Relaxed structures: PdAu3Ga6

Hydrostatic pressure was applied to PdAu3Ga6. The atoms and the lattice relaxed at each pressure.

PdAu3Ga6 (P3m1), relaxed in r2SCAN (VASP):
{"group": "P3m1", "cell": {"a": 4.023, "c": 13.079}, "sites": [["Au", "1a", 0, 0, 0.2112], ["Au", "1b", "1/3", "2/3", 0.5022], ["Au", "1b", "1/3", "2/3", 0.716], ["Ga", "1a", 0, 0, 0.4161], ["Ga", "1a", 0, 0, 0.8068], ["Ga", "1b", "1/3", "2/3", 0.2965], ["Ga", "1b", "1/3", "2/3", 0.9253], ["Ga", "1c", "2/3", "1/3", 0.0987], ["Ga", "1c", "2/3", "1/3", 0.6099], ["Pd", "1a", 0, 0, 0.0022]]}

PdAu3Ga6 (P3m1), at 4 GPa, relaxed in r2SCAN (VASP):
{"group": "P3m1", "cell": {"a": 3.965, "c": 12.978}, "sites": [["Au", "1a", 0, 0, 0.211], ["Au", "1b", "1/3", "2/3", 0.5026], ["Au", "1b", "1/3", "2/3", 0.7158], ["Ga", "1a", 0, 0, 0.4151], ["Ga", "1a", 0, 0, 0.807], ["Ga", "1b", "1/3", "2/3", 0.2976], ["Ga", "1b", "1/3", "2/3", 0.9241], ["Ga", "1c", "2/3", "1/3", 0.0994], ["Ga", "1c", "2/3", "1/3", 0.61], ["Pd", "1a", 0, 0, 0.0023]]}

PdAu3Ga6 (P3m1), at 4 GPa, relaxed in PBEsol (GPAW):
{"group": "P3m1", "cell": {"a": 3.962, "c": 12.947}, "sites": [["Au", "1a", 0, 0, 0.2102], ["Au", "1b", "1/3", "2/3", 0.5028], ["Au", "1b", "1/3", "2/3", 0.716], ["Ga", "1a", 0, 0, 0.4157], ["Ga", "1a", 0, 0, 0.807], ["Ga", "1b", "1/3", "2/3", 0.2965], ["Ga", "1b", "1/3", "2/3", 0.9261], ["Ga", "1c", "2/3", "1/3", 0.0982], ["Ga", "1c", "2/3", "1/3", 0.6101], ["Pd", "1a", 0, 0, 0.0023]]}

PdAu3Ga6 (P3m1), at 8 GPa, relaxed in r2SCAN (VASP):
{"group": "P3m1", "cell": {"a": 3.918, "c": 12.888}, "sites": [["Au", "1a", 0, 0, 0.211], ["Au", "1b", "1/3", "2/3", 0.5028], ["Au", "1b", "1/3", "2/3", 0.7156], ["Ga", "1a", 0, 0, 0.4145], ["Ga", "1a", 0, 0, 0.8071], ["Ga", "1b", "1/3", "2/3", 0.2987], ["Ga", "1b", "1/3", "2/3", 0.9232], ["Ga", "1c", "2/3", "1/3", 0.0998], ["Ga", "1c", "2/3", "1/3", 0.6098], ["Pd", "1a", 0, 0, 0.0024]]}

PdAu3Ga6 (P3m1), at 8 GPa, relaxed in PBEsol (GPAW):
{"group": "P3m1", "cell": {"a": 3.916, "c": 12.863}, "sites": [["Au", "1a", 0, 0, 0.2101], ["Au", "1b", "1/3", "2/3", 0.503], ["Au", "1b", "1/3", "2/3", 0.7159], ["Ga", "1a", 0, 0, 0.415], ["Ga", "1a", 0, 0, 0.8072], ["Ga", "1b", "1/3", "2/3", 0.2975], ["Ga", "1b", "1/3", "2/3", 0.9251], ["Ga", "1c", "2/3", "1/3", 0.0986], ["Ga", "1c", "2/3", "1/3", 0.61], ["Pd", "1a", 0, 0, 0.0024]]}

PdAu3Ga6 (P3m1), at 12 GPa, relaxed in r2SCAN (VASP):
{"group": "P3m1", "cell": {"a": 3.878, "c": 12.812}, "sites": [["Au", "1a", 0, 0, 0.2109], ["Au", "1b", "1/3", "2/3", 0.503], ["Au", "1b", "1/3", "2/3", 0.7155], ["Ga", "1a", 0, 0, 0.4141], ["Ga", "1a", 0, 0, 0.8073], ["Ga", "1b", "1/3", "2/3", 0.2995], ["Ga", "1b", "1/3", "2/3", 0.9224], ["Ga", "1c", "2/3", "1/3", 0.1001], ["Ga", "1c", "2/3", "1/3", 0.6097], ["Pd", "1a", 0, 0, 0.0025]]}

PdAu3Ga6 (P3m1), at 12 GPa, relaxed in PBEsol (GPAW):
{"group": "P3m1", "cell": {"a": 3.876, "c": 12.792}, "sites": [["Au", "1a", 0, 0, 0.21], ["Au", "1b", "1/3", "2/3", 0.5032], ["Au", "1b", "1/3", "2/3", 0.7158], ["Ga", "1a", 0, 0, 0.4145], ["Ga", "1a", 0, 0, 0.8075], ["Ga", "1b", "1/3", "2/3", 0.2982], ["Ga", "1b", "1/3", "2/3", 0.9244], ["Ga", "1c", "2/3", "1/3", 0.0989], ["Ga", "1c", "2/3", "1/3", 0.61], ["Pd", "1a", 0, 0, 0.0025]]}

PdAu3Ga6 (P3m1), at 16 GPa, relaxed in r2SCAN (VASP):
{"group": "P3m1", "cell": {"a": 3.842, "c": 12.746}, "sites": [["Au", "1a", 0, 0, 0.2108], ["Au", "1b", "1/3", "2/3", 0.5032], ["Au", "1b", "1/3", "2/3", 0.7154], ["Ga", "1a", 0, 0, 0.4136], ["Ga", "1a", 0, 0, 0.8075], ["Ga", "1b", "1/3", "2/3", 0.3], ["Ga", "1b", "1/3", "2/3", 0.9217], ["Ga", "1c", "2/3", "1/3", 0.1004], ["Ga", "1c", "2/3", "1/3", 0.6097], ["Pd", "1a", 0, 0, 0.0026]]}

PdAu3Ga6 (P3m1), at 16 GPa, relaxed in PBEsol (GPAW):
{"group": "P3m1", "cell": {"a": 3.841, "c": 12.729}, "sites": [["Au", "1a", 0, 0, 0.2099], ["Au", "1b", "1/3", "2/3", 0.5034], ["Au", "1b", "1/3", "2/3", 0.7157], ["Ga", "1a", 0, 0, 0.414], ["Ga", "1a", 0, 0, 0.8077], ["Ga", "1b", "1/3", "2/3", 0.2989], ["Ga", "1b", "1/3", "2/3", 0.9237], ["Ga", "1c", "2/3", "1/3", 0.099], ["Ga", "1c", "2/3", "1/3", 0.6099], ["Pd", "1a", 0, 0, 0.0026]]}
